Relaxed crystal structures

Sc2InSn3 (I41/amd), relaxed in r2SCAN:
{"group": "I4_1/amd", "origin": 2, "cell": {"a": 4.231, "c": 31.146}, "sites": [["Sc", "8e", 0, 0.25, 0.2036], ["In", "4a", 0, 0.75, 0.125], ["Sn", "4b", 0, 0.25, 0.375], ["Sn", "8e", 0, 0.25, 0.0343]]}

ScSi (Cmcm), relaxed in r2SCAN:
{"group": "Cmcm", "cell": {"a": 3.992, "b": 9.892, "c": 3.663}, "sites": [["Sc", "4c", 0, 0.139, 0.25], ["Si", "4c", 0, 0.4193, 0.25]]}

ScGe (Cmcm), relaxed in r2SCAN:
{"group": "Cmcm", "cell": {"a": 4.013, "b": 10.085, "c": 3.768}, "sites": [["Sc", "4c", 0, 0.1364, 0.25], ["Ge", "4c", 0, 0.4102, 0.25]]}

Sc4PdZn3 (P4/mmm), relaxed in r2SCAN:
{"group": "P4/mmm", "cell": {"a": 3.328, "c": 13.222}, "sites": [["Sc", "2g", 0, 0, 0.1219], ["Sc", "2g", 0, 0, 0.3739], ["Pd", "1c", 0.5, 0.5, 0], ["Zn", "1d", 0.5, 0.5, 0.5], ["Zn", "2h", 0.5, 0.5, 0.2492]]}

Sc4PdZn3 (Im-3m), relaxed in r2SCAN:
{"group": "Im-3m", "cell": {"a": 6.639}, "sites": [["Sc", "8c", 0.25, 0.25, 0.25], ["Pd", "2a", 0, 0, 0], ["Zn", "6b", 0, 0.5, 0.5]]}

Sc3PtCu2 (P-3m1), relaxed in r2SCAN:
{"group": "P-3m1", "cell": {"a": 4.595, "c": 11.285}, "sites": [["Sc", "2c", 0, 0, 0.2489], ["Sc", "2d", "1/3", "2/3", 0.0834], ["Sc", "2d", "1/3", "2/3", 0.5843], ["Pt", "2d", "1/3", "2/3", 0.3355], ["Cu", "1a", 0, 0, 0], ["Cu", "1b", 0, 0, 0.5], ["Cu", "2d", "1/3", "2/3", 0.8393]]}

Sc3PtCu2 (P-3m1), relaxed in r2SCAN:
{"group": "P-3m1", "cell": {"a": 4.59, "c": 5.654}, "sites": [["Sc", "1b", 0, 0, 0.5], ["Sc", "2d", "1/3", "2/3", 0.8336], ["Pt", "1a", 0, 0, 0], ["Cu", "2d", "1/3", "2/3", 0.3432]]}
